Relaxed point defects in Hf3SiGe2O12 (C2/c)

Each is one defect in a periodic cell, named by the atoms that it adds and removes. Nearby atoms may have rearranged, and its site needn't be the most stable one. Unless it was free, the lattice is the bulk crystal's, which may come from another functional.

One interstitial Cu atom (CuGe12Hf18O72Si6, charge +1), loosely relaxed in r2SCAN:
109
Lattice="0 10.5073 0 -3.4012 0 -10.1989 -10.2117 5.2536 0.0037" pbc="T T T"
O -4.35 5.705 -9.8
O -7.819 10.987 -9.753
O -11.247 5.725 -9.725
O -7.308 3.081 -9.551
O -3.806 8.394 -9.576
O -10.729 8.33 -9.548
Hf -9.393 6.58 -9.371
Hf -12.725 11.833 -9.387
Hf -5.956 11.868 -9.389
Ge -5.937 6.261 -9.306
Ge -12.765 6.573 -9.339
Cu -5.939 8.652 -9.293
Ge -9.343 11.818 -9.347
O -4.509 3.098 -9.111
O -8.028 8.425 -9.054
O -11.31 13.612 -9.086
O -7.551 5.669 -8.952
O -10.865 10.951 -9.011
O -4.078 10.961 -8.997
O -9.643 4.762 -7.912
O -2.83 4.767 -7.938
O -5.514 7.289 -7.836
O -12.413 7.422 -7.823
O -6.295 10.055 -7.848
O -8.992 12.662 -7.826
Si -4.232 3.912 -7.68
Si -11.034 14.418 -7.654
Hf -7.681 3.913 -7.639
Hf -11.084 9.195 -7.646
Si -7.737 9.221 -7.588
Hf -4.118 9.217 -7.582
O -6.294 2.17 -7.483
O -5.657 4.766 -7.509
O -9.726 7.414 -7.469
O -2.859 7.438 -7.475
O -12.432 15.279 -7.38
O -9.127 10.042 -7.33
O -7.822 5.674 -6.285
O -11.249 10.939 -6.271
O -4.404 10.948 -6.285
O -3.979 3.119 -6.242
O -7.374 8.346 -6.232
O -10.762 13.611 -6.221
Ge -9.347 6.54 -5.974
Ge -2.553 6.557 -5.961
Ge -5.949 11.798 -5.982
Hf -2.518 1.331 -5.918
Hf -5.945 6.571 -5.923
Hf -9.358 11.825 -5.917
O -4.59 8.332 -5.753
O -11.423 8.344 -5.747
O -8.002 13.572 -5.745
O -10.873 5.726 -5.557
O -4.074 5.715 -5.592
O -7.473 10.968 -5.583
O -6.128 4.78 -4.666
O -9.537 10.043 -4.627
O -2.724 10.034 -4.642
O -5.601 2.171 -4.471
O -8.991 7.428 -4.47
O -2.206 7.425 -4.447
Hf -4.264 3.937 -4.288
Hf -7.665 9.195 -4.273
Hf -11.065 14.436 -4.278
Ge -7.653 3.959 -4.245
Ge -11.066 9.225 -4.24
Ge -4.249 9.212 -4.241
O -2.834 2.134 -3.984
O -6.223 7.406 -3.985
O -9.647 12.656 -3.974
O -9.18 4.814 -3.923
O -2.388 4.807 -3.887
O -5.776 10.069 -3.917
O -1.129 0.474 -2.817
O -4.534 5.747 -2.818
O -10.698 8.333 -2.752
O -7.935 11.009 -2.844
O -3.888 8.346 -2.735
O -7.278 13.614 -2.736
Si -2.546 1.313 -2.562
Hf -9.34 6.577 -2.584
Si -5.945 6.585 -2.56
Si -9.355 11.823 -2.56
Hf -5.967 11.84 -2.579
Hf -2.552 6.559 -2.539
O -4.603 3.092 -2.395
O -1.214 8.326 -2.375
O -8.016 8.35 -2.393
O -7.354 5.752 -2.298
O -10.767 10.981 -2.298
O -3.971 10.991 -2.295
O -9.471 4.841 -1.24
O -6.151 10.09 -1.204
O -2.268 2.147 -1.143
O -2.719 4.805 -1.12
O -5.693 7.435 -1.14
O -9.065 12.657 -1.142
Ge -4.258 3.931 -0.88
Hf -0.797 3.922 -0.871
Ge -7.651 9.184 -0.874
Hf -4.314 9.22 -0.913
Ge -0.759 9.237 -0.939
Hf -7.611 3.948 -0.842
O -9.695 7.425 -0.671
O -6.281 12.693 -0.663
O -2.968 7.299 -0.617
O -5.759 4.803 -0.488
O -9.148 10.047 -0.498
O -2.324 10.056 -0.548

One interstitial Cu atom (CuGe12Hf18O72Si6, charge +3, atomic moments summing to 1.9 μB), loosely relaxed in r2SCAN:
109
Lattice="0 10.5073 0 -3.4012 0 -10.1989 -10.2117 5.2536 0.0037" pbc="T T T"
O -11.266 5.688 -9.725
O -4.42 5.723 -9.695
Hf -5.862 1.454 -9.622
O -7.332 3.114 -9.576
O -7.897 11.097 -9.618
O -10.698 8.319 -9.533
O -3.899 8.355 -9.547
Hf -9.376 6.544 -9.444
Ge -5.967 6.536 -9.385
Hf -12.792 11.829 -9.365
Ge -9.528 11.982 -9.375
Ge -12.775 6.538 -9.337
O -7.991 8.255 -9.216
O -4.556 3.126 -9.121
O -7.49 5.679 -9.036
O -10.893 10.936 -8.993
O -4.122 10.976 -9
O -11.202 13.541 -9.041
O -2.838 4.728 -7.92
O -9.63 4.767 -7.923
O -6.412 9.721 -7.882
O -12.334 7.393 -7.837
O -5.703 7.388 -7.84
O -8.964 12.585 -7.754
Si -4.269 3.929 -7.684
Hf -7.657 4.003 -7.658
Hf -11.099 9.205 -7.668
Hf -4.295 9.159 -7.653
Cu -7.651 11.142 -7.665
O -6.335 2.042 -7.568
Si -7.818 8.664 -7.618
Si -11.052 14.458 -7.637
O -2.937 7.409 -7.493
O -5.69 4.719 -7.383
O -9.389 7.47 -7.436
O -9.021 9.845 -7.39
O -12.491 15.244 -7.42
O -4.074 3.014 -6.288
O -7.799 5.653 -6.252
O -4.433 10.907 -6.331
O -11.219 10.985 -6.305
O -10.757 13.645 -6.203
O -7.336 8.245 -6.087
Hf -2.529 1.307 -5.971
Ge -2.548 6.58 -5.973
Ge -9.311 6.517 -5.898
Hf -5.918 6.549 -5.886
Ge -5.797 11.943 -5.932
O -4.576 8.299 -5.755
O -11.394 8.352 -5.786
O -7.425 11.082 -5.7
Hf -9.458 11.946 -5.717
O -7.97 13.608 -5.747
O -10.879 5.739 -5.647
O -4.033 5.681 -5.604
O -6.1 4.814 -4.606
O -9.518 10.098 -4.641
O -2.758 10.076 -4.64
O -2.181 7.457 -4.466
O -5.569 2.232 -4.405
O -9.055 7.467 -4.423
Ge -11.031 9.213 -4.265
Ge -4.272 9.21 -4.259
Ge -7.652 4.024 -4.246
Hf -4.222 3.974 -4.247
Hf -7.654 9.181 -4.227
Hf -11.104 14.516 -4.239
O -2.848 2.178 -4.045
O -9.193 4.883 -3.969
O -6.22 7.414 -3.957
O -5.788 10.105 -3.953
O -2.331 4.837 -3.912
O -9.651 12.737 -3.892
O -1.147 0.54 -2.872
O -7.929 11.044 -2.86
O -4.512 5.756 -2.82
O -7.318 13.637 -2.755
O -10.666 8.4 -2.738
O -3.89 8.379 -2.741
Si -2.57 1.356 -2.635
Si -5.949 6.563 -2.56
Hf -2.531 6.604 -2.566
Hf -5.951 11.852 -2.562
Hf -9.369 6.605 -2.536
Si -9.329 11.863 -2.496
O -4.585 3.13 -2.377
O -8.008 8.37 -2.358
O -1.233 8.401 -2.38
O -7.384 5.751 -2.297
O -3.97 11.047 -2.266
O -10.751 11.05 -2.247
O -2.254 2.238 -1.242
O -9.57 4.842 -1.204
O -2.704 4.879 -1.166
O -5.681 7.407 -1.156
O -6.109 10.1 -1.18
O -9.046 12.689 -1.087
Hf -7.671 3.977 -0.884
Ge -4.241 4.024 -0.889
Hf -0.79 4.011 -0.882
Hf -4.245 9.188 -0.872
Ge -0.873 9.221 -0.858
Ge -7.619 9.207 -0.844
O -2.848 7.47 -0.672
O -6.329 12.744 -0.726
O -9.724 7.446 -0.636
O -5.788 4.817 -0.509
O -9.136 10.073 -0.483
O -2.387 10.106 -0.478

One interstitial Cu atom (CuGe12Hf18O72Si6, charge -1), loosely relaxed in r2SCAN:
109
Lattice="0 10.5073 0 -3.4012 0 -10.1989 -10.2117 5.2536 0.0037" pbc="T T T"
O -4.178 5.825 -10.029
O -11.254 5.735 -9.727
O -7.83 11.03 -9.742
O -3.783 8.444 -9.554
O -7.322 3.159 -9.527
O -10.751 8.348 -9.508
Cu -5.939 8.114 -9.383
Hf -12.72 11.849 -9.415
Hf -5.973 11.875 -9.375
Ge -6.001 5.826 -9.296
Ge -12.77 6.573 -9.336
Hf -9.397 6.609 -9.33
Ge -9.362 11.833 -9.342
O -4.54 3.175 -9.094
O -8.07 8.47 -9.097
O -11.319 13.648 -9.105
O -10.865 10.965 -8.978
O -4.099 10.995 -9.005
O -7.808 5.856 -8.489
O -2.871 4.794 -7.918
O -6.267 9.987 -7.931
O -9.768 4.751 -7.803
O -12.444 7.434 -7.82
O -9.025 12.683 -7.815
O -5.368 7.312 -7.736
Si -4.257 3.924 -7.631
Hf -7.795 3.961 -7.596
Hf -11.094 9.217 -7.631
Si -7.724 9.222 -7.645
Hf -4.223 9.184 -7.601
Si -11.143 14.382 -7.618
O -6.327 2.162 -7.486
O -2.768 7.491 -7.459
O -9.785 7.444 -7.433
O -12.502 15.291 -7.352
O -5.698 4.719 -7.318
O -9.114 10.05 -7.345
O -7.397 8.327 -6.279
O -4.447 10.948 -6.274
O -11.248 10.952 -6.266
O -3.973 3.108 -6.215
O -10.794 13.602 -6.179
O -7.886 5.597 -6.035
Ge -9.391 6.544 -5.966
Hf -5.95 6.58 -5.959
Ge -2.554 6.578 -5.95
Ge -5.97 11.833 -5.97
Hf -2.545 1.335 -5.915
Hf -9.365 11.831 -5.91
O -11.45 8.358 -5.738
O -4.594 8.352 -5.727
O -7.999 13.561 -5.709
O -4.077 5.745 -5.585
O -7.476 10.957 -5.621
O -10.91 5.744 -5.504
O -9.537 10.036 -4.66
O -6.098 4.786 -4.617
O -2.736 10.077 -4.629
O -5.592 2.177 -4.457
O -9.039 7.447 -4.466
O -2.218 7.454 -4.437
Ge -7.67 4.044 -4.253
Hf -4.261 3.955 -4.268
Hf -7.676 9.192 -4.307
Ge -4.278 9.282 -4.263
Hf -11.093 14.439 -4.252
Ge -11.075 9.248 -4.233
O -2.843 2.152 -3.962
O -2.397 4.844 -3.978
O -6.275 7.422 -4.012
O -9.674 12.671 -3.985
O -5.815 10.104 -3.919
O -9.233 4.803 -3.848
O -7.927 11.054 -2.901
O -1.159 0.479 -2.766
O -4.565 5.788 -2.813
O -10.731 8.336 -2.75
O -3.954 8.38 -2.798
O -7.284 13.66 -2.748
Hf -9.375 6.596 -2.58
Si -5.979 6.622 -2.585
Si -9.345 11.846 -2.576
Hf -5.991 11.864 -2.571
Si -2.565 1.338 -2.539
Hf -2.576 6.592 -2.534
O -4.627 3.11 -2.377
O -8.059 8.369 -2.435
O -10.733 10.965 -2.387
O -7.375 5.762 -2.313
O -1.226 8.342 -2.339
O -3.978 11.005 -2.291
O -2.654 4.733 -1.385
O -9.49 4.87 -1.209
O -5.842 7.517 -1.178
O -6.141 10.123 -1.207
O -9.045 12.694 -1.174
O -2.292 2.136 -1.107
Ge -4.199 3.978 -0.892
Hf -0.718 4.003 -0.869
Ge -7.571 9.113 -0.897
Hf -4.285 9.211 -0.934
Ge -0.787 9.271 -0.898
Hf -7.602 3.983 -0.842
O -3.221 7.356 -0.801
O -9.691 7.453 -0.658
O -6.3 12.722 -0.653
O -9.034 10.05 -0.563
O -5.702 4.861 -0.46
O -2.366 10.004 -0.454

One interstitial Cu atom (CuGe12Hf18O72Si6, atomic moments summing to 0.9 μB), loosely relaxed in r2SCAN:
109
Lattice="0 10.5073 0 -3.4012 0 -10.1989 -10.2117 5.2536 0.0037" pbc="T T T"
O -4.247 5.686 -9.808
O -11.255 5.734 -9.718
O -7.829 10.999 -9.746
O -3.827 8.403 -9.564
O -7.316 3.112 -9.545
O -10.743 8.345 -9.525
Hf -9.39 6.593 -9.359
Cu -5.943 8.307 -9.41
Hf -12.711 11.828 -9.398
Hf -5.968 11.858 -9.387
Ge -12.776 6.579 -9.337
Ge -9.349 11.821 -9.348
O -4.507 3.097 -9.107
Ge -5.889 6.085 -9.054
O -8.046 8.42 -9.056
O -11.328 13.638 -9.086
O -10.861 10.959 -8.99
O -4.086 10.965 -9.005
O -7.682 5.662 -8.788
O -2.818 4.754 -7.915
O -6.268 9.99 -7.922
O -9.711 4.763 -7.847
O -12.428 7.421 -7.816
O -9.019 12.673 -7.823
Si -4.211 3.896 -7.68
O -5.432 7.325 -7.667
Hf -7.767 3.911 -7.63
Hf -11.076 9.201 -7.636
Si -7.724 9.219 -7.62
Hf -4.188 9.2 -7.586
Si -11.095 14.415 -7.632
O -6.319 2.173 -7.485
O -5.647 4.773 -7.536
O -9.745 7.419 -7.454
O -2.841 7.445 -7.473
O -12.482 15.279 -7.359
O -9.116 10.046 -7.34
O -11.259 10.947 -6.26
O -4.441 10.958 -6.275
O -4.008 3.124 -6.231
O -7.833 5.669 -6.213
O -7.393 8.368 -6.232
O -10.792 13.606 -6.205
Ge -9.364 6.539 -5.967
Ge -2.566 6.574 -5.952
Ge -5.972 11.831 -5.971
Hf -2.534 1.338 -5.918
Hf -9.378 11.832 -5.911
Hf -5.959 6.618 -5.844
O -11.442 8.351 -5.743
O -4.59 8.366 -5.719
O -8.017 13.577 -5.724
O -4.09 5.732 -5.583
O -7.492 10.983 -5.605
O -10.893 5.736 -5.542
O -6.135 4.786 -4.656
O -9.56 10.056 -4.63
O -2.726 10.084 -4.644
O -5.617 2.193 -4.458
O -9.023 7.444 -4.468
O -2.212 7.451 -4.447
Hf -4.274 3.954 -4.272
Hf -7.697 9.22 -4.282
Ge -4.277 9.316 -4.266
Hf -11.091 14.444 -4.268
Ge -7.671 3.987 -4.236
Ge -11.091 9.238 -4.235
O -2.845 2.153 -3.98
O -6.274 7.437 -3.967
O -9.669 12.672 -3.974
O -9.207 4.822 -3.911
O -2.412 4.818 -3.909
O -5.824 10.123 -3.928
O -7.951 11.043 -2.863
O -1.147 0.492 -2.797
O -4.576 5.773 -2.816
O -10.722 8.346 -2.751
O -3.967 8.392 -2.818
O -7.294 13.634 -2.729
Si -2.559 1.337 -2.555
Hf -9.368 6.594 -2.581
Si -5.983 6.606 -2.553
Si -9.374 11.842 -2.557
Hf -5.994 11.86 -2.567
Hf -2.597 6.613 -2.525
O -4.617 3.113 -2.382
O -8.053 8.369 -2.413
O -1.22 8.359 -2.366
O -7.385 5.756 -2.311
O -10.776 10.996 -2.304
O -3.979 11.006 -2.31
O -2.705 4.815 -1.17
O -9.489 4.855 -1.225
O -5.803 7.481 -1.152
O -6.16 10.107 -1.214
O -2.287 2.151 -1.129
O -9.073 12.678 -1.145
Hf -4.295 9.213 -0.96
Ge -4.243 3.968 -0.877
Hf -0.773 3.965 -0.867
Ge -7.621 9.152 -0.883
Ge -0.787 9.267 -0.914
Hf -7.62 3.97 -0.829
O -3.189 7.434 -0.833
O -9.696 7.44 -0.668
O -6.304 12.709 -0.652
O -5.757 4.828 -0.485
O -2.35 10.047 -0.494
O -9.099 10.052 -0.527

One interstitial Cu atom (CuGe12Hf18O72Si6, charge +2, atomic moments summing to 1 μB), loosely relaxed in r2SCAN:
109
Lattice="0 10.5073 0 -3.4012 0 -10.1989 -10.2117 5.2536 0.0037" pbc="T T T"
O -7.851 11.074 -9.802
O -11.256 5.708 -9.735
O -4.418 5.734 -9.707
Hf -5.864 1.434 -9.591
O -7.304 3.117 -9.568
O -10.694 8.332 -9.54
O -3.911 8.356 -9.542
Hf -9.371 6.556 -9.436
Ge -5.956 6.551 -9.368
Hf -12.78 11.847 -9.363
Ge -9.449 11.88 -9.441
Ge -12.773 6.539 -9.336
O -7.984 8.29 -9.194
O -4.543 3.132 -9.109
O -11.281 13.589 -9.066
O -7.484 5.696 -9.026
O -10.881 10.946 -9.009
O -4.115 10.977 -8.985
O -9.637 4.77 -7.929
O -2.831 4.753 -7.934
O -6.402 9.776 -7.856
O -12.33 7.399 -7.842
O -5.666 7.387 -7.825
O -8.97 12.594 -7.827
Si -4.252 3.937 -7.669
Hf -7.652 3.998 -7.659
Hf -11.093 9.209 -7.666
Cu -7.634 11.218 -7.707
Si -11.067 14.461 -7.653
Si -7.823 8.752 -7.609
Hf -4.308 9.169 -7.646
O -6.297 2.078 -7.497
O -2.936 7.42 -7.487
O -5.679 4.728 -7.38
O -9.419 7.487 -7.445
O -9.046 9.9 -7.369
O -12.498 15.263 -7.409
O -3.979 3.076 -6.266
O -7.809 5.659 -6.258
O -4.444 10.918 -6.31
O -11.233 10.973 -6.308
O -10.763 13.636 -6.225
O -7.352 8.258 -6.1
Hf -2.543 1.322 -5.972
Ge -2.551 6.581 -5.974
Ge -9.321 6.532 -5.915
Hf -5.925 6.556 -5.89
Ge -5.891 11.833 -5.88
O -11.38 8.342 -5.786
Hf -9.44 11.893 -5.762
O -7.993 13.596 -5.764
O -4.585 8.311 -5.745
O -10.88 5.739 -5.644
O -4.044 5.702 -5.589
O -7.477 11.047 -5.507
O -2.744 10.071 -4.651
O -6.111 4.8 -4.618
O -9.546 10.082 -4.615
O -2.181 7.452 -4.466
O -5.552 2.221 -4.42
O -9.055 7.456 -4.423
Ge -7.657 3.998 -4.258
Hf -4.227 3.964 -4.27
Ge -11.051 9.193 -4.254
Hf -11.093 14.499 -4.263
Hf -7.668 9.195 -4.23
Ge -4.256 9.216 -4.248
O -2.82 2.185 -4.035
O -9.19 4.863 -3.96
O -6.231 7.406 -3.957
O -2.343 4.832 -3.913
O -5.779 10.094 -3.936
O -9.647 12.705 -3.92
O -1.135 0.532 -2.874
O -4.52 5.75 -2.819
O -7.94 11.024 -2.8
O -7.318 13.623 -2.76
O -10.672 8.389 -2.725
O -3.885 8.369 -2.739
Si -2.558 1.347 -2.63
Si -5.951 6.564 -2.557
Hf -2.537 6.599 -2.567
Hf -5.953 11.851 -2.569
Hf -9.368 6.595 -2.535
Si -9.342 11.857 -2.507
O -4.588 3.119 -2.379
O -8.013 8.359 -2.355
O -1.224 8.39 -2.394
O -7.38 5.746 -2.288
O -3.961 11.027 -2.321
O -10.764 11.044 -2.244
O -2.262 2.217 -1.228
O -9.562 4.84 -1.199
O -2.708 4.871 -1.173
O -5.673 7.404 -1.151
O -6.12 10.095 -1.187
O -9.075 12.699 -1.1
Hf -7.668 3.973 -0.87
Ge -4.239 4.009 -0.89
Hf -0.797 4.005 -0.867
Ge -7.634 9.214 -0.852
Hf -4.232 9.208 -0.865
Ge -0.859 9.202 -0.868
O -2.85 7.471 -0.666
O -6.347 12.741 -0.726
O -9.73 7.439 -0.636
O -5.778 4.808 -0.497
O -9.148 10.07 -0.47
O -2.36 10.1 -0.494
